Relaxed point defects in PrTeI (Pmmn)

Each is one defect in a periodic cell, named by the atoms that it adds and removes. Nearby atoms may have rearranged, and its site needn't be the most stable one. Unless it was free, the lattice is the bulk crystal's, which may come from another functional.

One interstitial As atom (AsI16Pr16Te16, charge -1), loosely relaxed in r2SCAN+rVV10:
49
Lattice="0 -12.6212 0 9.0717 -6.3106 -8.7512 9.0717 -6.3106 8.7512" pbc="T T T"
Pr 10.23 -10.975 -7.56
Pr 10.304 -17.338 -7.459
I 12.512 -10.957 -5.369
I 7.972 -17.359 -5.274
I 7.953 -11.006 -5.342
I 12.513 -18.271 -5.157
I 5.704 -14.166 -3.479
I 10.194 -14.025 -3.396
I 10.216 -8.167 -3.394
I 5.645 -7.858 -3.438
Pr 3.408 -14.161 -1.301
Pr 7.935 -7.804 -1.281
Pr 12.496 -20.475 -1.229
Pr 7.919 -14.062 -1.24
Pr 12.471 -14.129 -1.244
Pr 3.436 -7.895 -1.165
Te 8.002 -17.245 -1.059
Te 3.4 -11.048 -1.126
Te 3.416 -4.709 -1.069
Te 16.999 -23.635 -0.969
Te 12.484 -17.304 -1.024
Te 16.988 -17.325 -1.033
Te 12.471 -10.993 -0.929
Te 7.844 -10.928 -0.92
Te 1.134 -1.575 0.945
Te 14.755 -20.475 1.032
Te 14.745 -14.165 1.005
Te 5.653 -14.103 0.951
Te 10.201 -14.123 1.009
Te 1.158 -7.795 1.045
Te 10.211 -7.809 0.992
Te 5.784 -7.711 0.971
Pr 10.205 -17.277 1.232
Pr 14.759 -17.316 1.235
Pr 5.695 -4.606 1.169
Pr 10.132 -10.964 1.283
Pr 14.775 -11.013 1.303
Pr 5.437 -10.869 1.372
As 3.144 -9.432 2.679
I 7.939 -17.272 3.414
I 12.476 -17.309 3.417
I 12.447 -11.007 3.447
I 7.863 -11.015 3.464
I 10.176 -7.852 5.272
I 5.66 -7.773 5.321
I 5.771 -14.273 5.399
I 10.25 -14.152 5.359
Pr 7.94 -7.852 7.49
Pr 8.014 -14.207 7.575

One interstitial As atom (AsI16Pr16Te16, charge +1), relaxed in r2SCAN+rVV10:
49
Lattice="0 -12.6212 0 9.0717 -6.3106 -8.7512 9.0717 -6.3106 8.7512" pbc="T T T"
Pr 10.205 -10.77 -7.41
I 8.102 -17.318 -5.304
I 7.92 -11.059 -5.263
I 12.513 -17.985 -5.188
I 12.456 -11.077 -5.222
I 5.715 -14.237 -3.52
I 5.651 -7.807 -3.457
I 10.255 -14.213 -3.429
I 10.221 -8.099 -3.426
Pr 3.405 -14.181 -1.391
Pr 7.987 -7.904 -1.361
Pr 7.943 -14.185 -1.302
Pr 3.398 -7.865 -1.304
Pr 12.468 -20.526 -1.166
Pr 12.478 -14.189 -1.189
Te 3.425 -11.017 -1.181
Te 12.461 -17.367 -0.968
Te 7.869 -11.014 -0.951
Te 17.088 -23.615 -0.925
Te 7.845 -17.373 -0.922
Te 17.067 -17.339 -0.939
Te 12.503 -11.045 -0.898
Te 3.405 -4.703 -0.904
Te 5.643 -14.082 0.912
Te 1.179 -1.438 0.927
Te 14.805 -20.502 1.005
Te 10.156 -14.2 1.003
Te 14.785 -14.188 1.017
Te 10.118 -7.889 1
Te 1.129 -7.698 1.056
Te 5.623 -7.736 1.12
Pr 10.181 -17.35 1.281
Pr 14.748 -17.338 1.273
Pr 10.16 -11.054 1.311
Pr 5.512 -10.96 1.25
Pr 14.812 -11.042 1.348
Pr 1.34 -10.914 1.252
Pr 5.643 -4.477 1.375
As 3.358 -8.617 2.214
I 12.466 -17.339 3.444
I 7.826 -11.056 3.429
I 7.933 -17.386 3.508
I 12.469 -11.019 3.468
I 10.16 -7.906 5.245
I 5.663 -14.29 5.334
I 10.215 -14.103 5.301
I 5.638 -7.972 5.335
Pr 7.888 -14.192 7.417
Pr 7.937 -7.833 7.472

One interstitial As atom (AsI16Pr16Te16, charge +3), loosely relaxed in r2SCAN+rVV10:
49
Lattice="0 -12.6212 0 9.0717 -6.3106 -8.7512 9.0717 -6.3106 8.7512" pbc="T T T"
Pr 10.142 -17.441 -7.558
Pr 10.14 -10.931 -7.553
I 8.02 -17.342 -5.264
I 12.472 -17.084 -5.316
I 12.482 -11.316 -5.313
I 7.998 -11.064 -5.28
I 5.711 -14.21 -3.544
I 10.369 -7.951 -3.529
I 10.307 -14.125 -3.421
I 5.707 -7.881 -3.441
Pr 8.128 -7.9 -1.453
Pr 3.399 -14.2 -1.441
Pr 3.394 -7.887 -1.387
Pr 7.934 -14.218 -1.335
Pr 12.468 -20.511 -1.11
Pr 12.468 -14.202 -1.061
Te 16.999 -23.622 -0.989
Te 7.954 -17.395 -0.987
Te 17.001 -17.381 -0.998
Te 3.405 -11.031 -0.976
Te 7.953 -11.025 -1.003
Te 3.403 -4.746 -0.972
Te 12.459 -17.359 -0.918
Te 12.487 -11.044 -0.919
Te 5.629 -14.209 0.91
Te 1.169 -1.569 0.916
Te 14.837 -20.507 1.012
Te 10.097 -14.21 1.016
Te 14.839 -14.192 1.018
Te 10.104 -7.896 1.013
Pr 5.745 -11.16 1.189
Te 1.291 -7.874 1.183
Te 5.516 -7.904 1.166
Pr 5.742 -4.644 1.196
Pr 14.738 -17.344 1.336
Pr 10.212 -11.058 1.338
Pr 10.208 -17.356 1.362
Pr 14.743 -11.044 1.357
As 3.414 -7.894 2.865
I 7.857 -17.396 3.493
I 12.482 -17.323 3.524
I 12.468 -11.078 3.523
I 7.873 -11.021 3.469
I 5.503 -14.134 5.225
I 10.157 -7.876 5.212
I 10.156 -14.192 5.304
I 5.57 -7.966 5.334
Pr 7.742 -14.192 7.299
Pr 7.941 -7.875 7.431

One interstitial As atom (AsI16Pr16Te16, atomic moments summing to 0.5 μB), loosely relaxed in r2SCAN+rVV10:
49
Lattice="0 -12.6212 0 9.0717 -6.3106 -8.7512 9.0717 -6.3106 8.7512" pbc="T T T"
Te 9.851 -14.015 -7.623
Pr 10.214 -10.816 -7.428
I 8.054 -17.351 -5.31
I 12.495 -11.056 -5.266
I 7.915 -10.985 -5.261
I 12.56 -17.919 -5.25
I 5.707 -14.254 -3.486
I 10.247 -14.198 -3.412
I 10.229 -8.016 -3.44
I 5.537 -7.842 -3.315
Pr 3.408 -14.211 -1.326
Pr 7.946 -14.164 -1.273
Pr 7.94 -7.862 -1.332
Pr 12.454 -20.505 -1.198
Pr 12.484 -14.175 -1.199
Te 3.411 -11.082 -1.179
Te 17.067 -23.626 -0.96
Te 7.937 -17.33 -0.978
Te 12.48 -17.345 -0.984
Te 17.047 -17.328 -0.965
Te 7.916 -11.013 -0.986
Pr 3.376 -7.924 -0.957
Te 12.497 -11.03 -0.933
Te 3.4 -4.746 -0.916
Te 5.668 -14.148 0.941
Te 14.79 -20.488 0.966
Te 10.186 -14.18 1.016
Te 14.774 -14.175 1.027
Te 10.176 -7.87 0.996
Te 1.161 -1.46 0.959
Te 5.908 -7.818 1.132
Pr 5.556 -10.979 1.203
Pr 10.212 -17.335 1.27
Pr 14.759 -17.332 1.263
Pr 10.178 -11.026 1.289
Pr 14.804 -11.023 1.308
Pr 1.307 -10.893 1.253
Pr 5.692 -4.616 1.296
As 3.106 -8.527 2.066
I 12.482 -17.345 3.444
I 7.859 -11.116 3.412
I 7.966 -17.315 3.488
I 12.479 -11.021 3.451
I 5.624 -14.281 5.283
I 5.646 -7.943 5.329
I 10.176 -7.937 5.268
I 10.33 -14.125 5.412
Pr 7.883 -14.192 7.346
Pr 7.939 -7.841 7.485

One interstitial As atom (AsI16Pr16Te16, charge +2, atomic moments summing to 0.6 μB), loosely relaxed in r2SCAN+rVV10:
49
Lattice="0 -12.6212 0 9.0717 -6.3106 -8.7512 9.0717 -6.3106 8.7512" pbc="T T T"
Pr 10.255 -17.308 -7.496
Pr 10.2 -10.804 -7.388
I 8.035 -17.327 -5.271
I 12.542 -17.662 -5.218
I 12.466 -11.16 -5.21
I 7.935 -11.076 -5.241
I 5.702 -14.21 -3.515
I 10.297 -8.03 -3.485
I 5.685 -7.831 -3.488
I 10.264 -14.253 -3.44
Pr 3.402 -14.148 -1.392
Pr 8.053 -7.899 -1.424
Pr 3.388 -7.796 -1.407
Pr 7.948 -14.221 -1.319
Pr 12.474 -14.202 -1.162
Pr 12.464 -20.519 -1.137
Te 17.054 -23.624 -0.953
Te 3.417 -10.953 -1.019
Te 7.942 -11.03 -0.997
Te 7.855 -17.398 -0.907
Te 12.46 -17.37 -0.933
Te 17.08 -17.368 -0.924
Te 12.5 -11.049 -0.922
Te 3.403 -4.674 -0.89
Te 5.648 -14.131 0.919
Te 1.162 -1.466 0.931
Te 14.824 -20.508 0.995
Te 10.14 -14.209 1
Te 14.8 -14.194 1.008
Te 10.099 -7.898 0.993
Te 1.135 -7.746 1.017
Te 5.572 -7.817 1.081
Pr 5.7 -11.061 1.213
Pr 10.189 -17.357 1.319
Pr 14.751 -17.344 1.302
Pr 10.205 -11.062 1.311
Pr 14.776 -11.049 1.336
Pr 5.661 -4.536 1.377
As 3.321 -8.391 2.411
I 7.919 -17.407 3.53
I 12.471 -17.348 3.481
I 7.888 -11.017 3.458
I 12.475 -11.011 3.488
I 10.173 -7.881 5.245
I 5.574 -14.2 5.275
I 10.175 -14.137 5.26
I 5.612 -8.032 5.325
Pr 7.817 -14.197 7.342
Pr 7.927 -7.869 7.445
